Relaxed crystal structures

CaAuAs (F-43m), relaxed in r2SCAN+rVV10:
{"group": "F-43m", "cell": {"a": 6.508}, "sites": [["Ca", "4a", 0, 0, 0], ["As", "4b", 0.5, 0.5, 0.5], ["Au", "4c", 0.25, 0.25, 0.25]]}

BaCaGe (P63/mmc), relaxed in PBE:
{"group": "P6_3/mmc", "cell": {"a": 5.27, "c": 8.476}, "sites": [["Ba", "2a", 0, 0, 0], ["Ca", "2d", "1/3", "2/3", 0.75], ["Ge", "2c", "1/3", "2/3", 0.25]]}

BaCaGe (P4/nmm), relaxed in r2SCAN+rVV10:
{"group": "P4/nmm", "origin": 2, "cell": {"a": 5.051, "c": 7.886}, "sites": [["Ca", "2a", 0.75, 0.25, 0], ["Ge", "2c", 0.25, 0.25, 0.2183], ["Ba", "2c", 0.25, 0.25, 0.6361]]}

CaMgGe (P4/nmm), relaxed in r2SCAN+rVV10:
{"group": "P4/nmm", "origin": 2, "cell": {"a": 4.387, "c": 7.288}, "sites": [["Mg", "2a", 0.75, 0.25, 0], ["Ge", "2c", 0.25, 0.25, 0.2337], ["Ca", "2c", 0.25, 0.25, 0.6539]]}

CaCdGe (P4/nmm), relaxed in PBE:
{"group": "P4/nmm", "origin": 2, "cell": {"a": 4.429, "c": 7.42}, "sites": [["Cd", "2a", 0.75, 0.25, 0], ["Ge", "2c", 0.25, 0.25, 0.2493], ["Ca", "2c", 0.25, 0.25, 0.6651]]}

RaCaGe (P4/nmm), relaxed in r2SCAN+rVV10:
{"group": "P4/nmm", "origin": 2, "cell": {"a": 5.105, "c": 8.072}, "sites": [["Ca", "2a", 0.75, 0.25, 0], ["Ge", "2c", 0.25, 0.25, 0.2124], ["Ra", "2c", 0.25, 0.25, 0.6379]]}

NaCaBi (P63/mmc), relaxed in PBE:
{"group": "P6_3/mmc", "cell": {"a": 5.568, "c": 6.809}, "sites": [["Na", "2a", 0, 0, 0], ["Ca", "2d", "1/3", "2/3", 0.75], ["Bi", "2c", "1/3", "2/3", 0.25]]}

BaCaGe (P63/mmc), relaxed in PBE:
{"group": "P6_3/mmc", "cell": {"a": 5.583, "c": 7.286}, "sites": [["Ca", "2a", 0, 0, 0], ["Ba", "2d", "1/3", "2/3", 0.75], ["Ge", "2c", "1/3", "2/3", 0.25]]}

NaCaBi (P63/mmc), relaxed in r2SCAN+rVV10:
{"group": "P6_3/mmc", "cell": {"a": 5.495, "c": 6.746}, "sites": [["Na", "2a", 0, 0, 0], ["Ca", "2d", "1/3", "2/3", 0.75], ["Bi", "2c", "1/3", "2/3", 0.25]]}

CaMgPb (P4/nmm), relaxed in PBE:
{"group": "P4/nmm", "origin": 2, "cell": {"a": 4.687, "c": 7.881}, "sites": [["Mg", "2a", 0.75, 0.25, 0], ["Pb", "2c", 0.25, 0.25, 0.2462], ["Ca", "2c", 0.25, 0.25, 0.6638]]}
